Relaxed structures: ScCoGa3

In ScCoGa3, one Ga atom in 18 (14-fold site) was replaced by Li, Al or Si. All runs used one cell of 30 atoms, in which the atoms and the lattice relaxed.

ScCoGa3 (Pm-3m), relaxed in r2SCAN (our DFT code):
{"group": "Pm-3m", "cell": {"a": 6.074}, "sites": [["Co", "3d", 0, 0, 0.5], ["Ga", "1b", 0.5, 0.5, 0.5], ["Ga", "8g", 0.2149, 0.2149, 0.2149], ["Sc", "3c", 0, 0.5, 0.5]]}

ScCoGa3 (Pm-3m), relaxed in PBEsol (GPAW):
{"group": "Pm-3m", "cell": {"a": 6.059}, "sites": [["Co", "3d", 0, 0, 0.5], ["Ga", "1b", 0.5, 0.5, 0.5], ["Ga", "8g", 0.2166, 0.2166, 0.2166], ["Sc", "3c", 0, 0.5, 0.5]]}

ScCoGa3 (Pm-3m), relaxed in SOGGA (VASP):
{"group": "Pm-3m", "cell": {"a": 6.028}, "sites": [["Co", "3d", 0, 0, 0.5], ["Ga", "1b", 0.5, 0.5, 0.5], ["Ga", "8g", 0.2155, 0.2155, 0.2155], ["Sc", "3c", 0, 0.5, 0.5]]}

ScCoGa3 (Pm-3m), relaxed in rVV10 (our DFT code):
{"group": "Pm-3m", "cell": {"a": 6.166}, "sites": [["Co", "3d", 0, 0, 0.5], ["Ga", "1b", 0.5, 0.5, 0.5], ["Ga", "8g", 0.2165, 0.2165, 0.2165], ["Sc", "3c", 0, 0.5, 0.5]]}

ScCoGa3 (Pm-3m), relaxed in r2SCAN+SOC (our DFT code):
{"group": "Pm-3m", "cell": {"a": 6.073}, "sites": [["Co", "3d", 0, 0, 0.5], ["Ga", "1b", 0.5, 0.5, 0.5], ["Ga", "8g", 0.2149, 0.2149, 0.2149], ["Sc", "3c", 0, 0.5, 0.5]]}

ScCoGa3 (Pm-3m), relaxed in HSE06 (our DFT code):
{"group": "Pm-3m", "cell": {"a": 6.075}, "sites": [["Co", "3d", 0, 0, 0.5], ["Ga", "1b", 0.5, 0.5, 0.5], ["Ga", "8g", 0.2149, 0.2149, 0.2149], ["Sc", "3c", 0, 0.5, 0.5]]}

ScCoGa3 (Pm-3m), relaxed in HISS (our DFT code):
{"group": "Pm-3m", "cell": {"a": 6.039}, "sites": [["Co", "3d", 0, 0, 0.5], ["Ga", "1b", 0.5, 0.5, 0.5], ["Ga", "8g", 0.2145, 0.2145, 0.2145], ["Sc", "3c", 0, 0.5, 0.5]]}

Li substituting for Ga (14-fold site) in ScCoGa3 (Pm-3m), 1 in 18, relaxed in r2SCAN (our DFT code):
{"group": "Fm-3m", "cell": {"a": 12.13}, "sites": [["Co", "24d", 0, 0.25, 0.25], ["Ga", "4b", 0, 0, 0.5], ["Ga", "32f", 0.1331, 0.1331, 0.1331], ["Ga", "32f", 0.1512, 0.1512, 0.3488], ["Li", "4a", 0, 0, 0], ["Sc", "24e", 0, 0, 0.2716]]}

Li substituting for Ga (14-fold site) in ScCoGa3 (Pm-3m), 1 in 18, relaxed in PBEsol (GPAW):
{"group": "Fm-3m", "cell": {"a": 12.093}, "sites": [["Co", "24d", 0, 0.25, 0.25], ["Ga", "4b", 0, 0, 0.5], ["Ga", "32f", 0.1317, 0.1317, 0.1317], ["Ga", "32f", 0.1507, 0.1507, 0.3493], ["Li", "4a", 0, 0, 0], ["Sc", "24e", 0, 0, 0.272]]}

Li substituting for Ga (14-fold site) in ScCoGa3 (Pm-3m), 1 in 18, relaxed in SOGGA (VASP):
{"group": "Fm-3m", "cell": {"a": 12.031}, "sites": [["Co", "24d", 0, 0.25, 0.25], ["Ga", "4b", 0, 0, 0.5], ["Ga", "32f", 0.1318, 0.1318, 0.1318], ["Ga", "32f", 0.1518, 0.1518, 0.3482], ["Li", "4a", 0, 0, 0], ["Sc", "24e", 0, 0, 0.2723]]}

Li substituting for Ga (14-fold site) in ScCoGa3 (Pm-3m), 1 in 18, relaxed in rVV10 (our DFT code):
{"group": "Fm-3m", "cell": {"a": 12.304}, "sites": [["Co", "24d", 0, 0.25, 0.25], ["Ga", "4b", 0, 0, 0.5], ["Ga", "32f", 0.1319, 0.1319, 0.1319], ["Ga", "32f", 0.1505, 0.1505, 0.3495], ["Li", "4a", 0, 0, 0], ["Sc", "24e", 0, 0, 0.2715]]}

Li substituting for Ga (14-fold site) in ScCoGa3 (Pm-3m), 1 in 18, relaxed in r2SCAN+SOC (our DFT code):
{"group": "Fm-3m", "cell": {"a": 12.13}, "sites": [["Co", "24d", 0, 0.25, 0.25], ["Ga", "4b", 0, 0, 0.5], ["Ga", "32f", 0.1331, 0.1331, 0.1331], ["Ga", "32f", 0.1513, 0.1513, 0.3487], ["Li", "4a", 0, 0, 0], ["Sc", "24e", 0, 0, 0.2717]]}

Li substituting for Ga (14-fold site) in ScCoGa3 (Pm-3m), 1 in 18, relaxed in HSE06 (our DFT code):
{"group": "Fm-3m", "cell": {"a": 12.133}, "sites": [["Co", "24d", 0, 0.25, 0.25], ["Ga", "4b", 0, 0, 0.5], ["Ga", "32f", 0.1329, 0.1329, 0.1329], ["Ga", "32f", 0.1512, 0.1512, 0.3488], ["Li", "4a", 0, 0, 0], ["Sc", "24e", 0, 0, 0.2708]]}

Li substituting for Ga (14-fold site) in ScCoGa3 (Pm-3m), 1 in 18, relaxed in HISS (our DFT code):
{"group": "Fm-3m", "cell": {"a": 12.067}, "sites": [["Co", "24d", 0, 0.25, 0.25], ["Ga", "4b", 0, 0, 0.5], ["Ga", "32f", 0.1336, 0.1336, 0.1336], ["Ga", "32f", 0.1511, 0.1511, 0.3489], ["Li", "4a", 0, 0, 0], ["Sc", "24e", 0, 0, 0.2698]]}

Si substituting for Ga (14-fold site) in ScCoGa3 (Pm-3m), 1 in 18, relaxed in r2SCAN (our DFT code):
{"group": "Fm-3m", "cell": {"a": 12.126}, "sites": [["Co", "24d", 0, 0.25, 0.25], ["Ga", "4b", 0, 0, 0.5], ["Ga", "32f", 0.134, 0.134, 0.366], ["Ga", "32f", 0.1515, 0.1515, 0.1515], ["Sc", "24e", 0, 0, 0.2245], ["Si", "4a", 0, 0, 0]]}

Si substituting for Ga (14-fold site) in ScCoGa3 (Pm-3m), 1 in 18, relaxed in PBEsol (GPAW):
{"group": "Fm-3m", "cell": {"a": 12.098}, "sites": [["Co", "24d", 0, 0.25, 0.25], ["Ga", "4b", 0, 0, 0.5], ["Ga", "32f", 0.1331, 0.1331, 0.3669], ["Ga", "32f", 0.1508, 0.1508, 0.1508], ["Sc", "24e", 0, 0, 0.2239], ["Si", "4a", 0, 0, 0]]}

Si substituting for Ga (14-fold site) in ScCoGa3 (Pm-3m), 1 in 18, relaxed in SOGGA (VASP):
{"group": "Fm-3m", "cell": {"a": 12.032}, "sites": [["Co", "24d", 0, 0.25, 0.25], ["Ga", "4b", 0, 0, 0.5], ["Ga", "32f", 0.1332, 0.1332, 0.3668], ["Ga", "32f", 0.1516, 0.1516, 0.1516], ["Sc", "24e", 0, 0, 0.2244], ["Si", "4a", 0, 0, 0]]}

Si substituting for Ga (14-fold site) in ScCoGa3 (Pm-3m), 1 in 18, relaxed in rVV10 (our DFT code):
{"group": "Fm-3m", "cell": {"a": 12.311}, "sites": [["Co", "24d", 0, 0.25, 0.25], ["Ga", "4b", 0, 0, 0.5], ["Ga", "32f", 0.1335, 0.1335, 0.3665], ["Ga", "32f", 0.1506, 0.1506, 0.1506], ["Sc", "24e", 0, 0, 0.2236], ["Si", "4a", 0, 0, 0]]}

Si substituting for Ga (14-fold site) in ScCoGa3 (Pm-3m), 1 in 18, relaxed in r2SCAN+SOC (our DFT code):
{"group": "Fm-3m", "cell": {"a": 12.125}, "sites": [["Co", "24d", 0, 0.25, 0.25], ["Ga", "4b", 0, 0, 0.5], ["Ga", "32f", 0.134, 0.134, 0.366], ["Ga", "32f", 0.1515, 0.1515, 0.1515], ["Sc", "24e", 0, 0, 0.2245], ["Si", "4a", 0, 0, 0]]}

Si substituting for Ga (14-fold site) in ScCoGa3 (Pm-3m), 1 in 18, relaxed in HSE06 (our DFT code):
{"group": "Fm-3m", "cell": {"a": 12.124}, "sites": [["Co", "24d", 0, 0.25, 0.25], ["Ga", "4b", 0, 0, 0.5], ["Ga", "32f", 0.1339, 0.1339, 0.3661], ["Ga", "32f", 0.1518, 0.1518, 0.1518], ["Sc", "24e", 0, 0, 0.2243], ["Si", "4a", 0, 0, 0]]}

Si substituting for Ga (14-fold site) in ScCoGa3 (Pm-3m), 1 in 18, relaxed in HISS (our DFT code):
{"group": "Fm-3m", "cell": {"a": 12.051}, "sites": [["Co", "24d", 0, 0.25, 0.25], ["Ga", "4b", 0, 0, 0.5], ["Ga", "32f", 0.1345, 0.1345, 0.3655], ["Ga", "32f", 0.1518, 0.1518, 0.1518], ["Sc", "24e", 0, 0, 0.2256], ["Si", "4a", 0, 0, 0]]}
